Relaxed structures from a DFT study of a free-standing 0.23 nm thick (10-10) film of Ru (P63/mmc); 2 atomic layers, both faces Ru-terminated and cut 0.78 Å above the next layer

They can include metastable forms, forms that only their symmetry keeps from distorting, and reference structures, such as a clean host or a free molecule. Many lattices were held, and may come from another functional.

A film (2 Ru atoms), relaxed in PBEsol:
2
Lattice="2.7087 0 0 0 4.2646 0 0 0 15.8" pbc="T T F"
Ru 1.539 1.073 7.515
Ru 2.552 3.204 8.144

A film (2 Ru atoms), relaxed in PBEsol:
2
Lattice="2.7087 0 0 0 4.2646 0 0 0 15.8" pbc="T T F"
Ru 1.354 1.066 7.539
Ru 0 3.198 8.261

A film (2 Ru atoms), relaxed in r2SCAN:
2
Lattice="2.7087 0 0 0 4.2646 0 0 0 15.8" pbc="T T F"
Ru 1.508 1.072 7.467
Ru 2.582 3.205 8.191

A film (2 Ru atoms, net moment 2.7 μB), relaxed in r2SCAN:
2
Lattice="2.7087 0 0 0 4.2646 0 0 0 15.8" pbc="T T F"
Ru 1.432 1.072 7.502
Ru 2.659 3.205 8.157
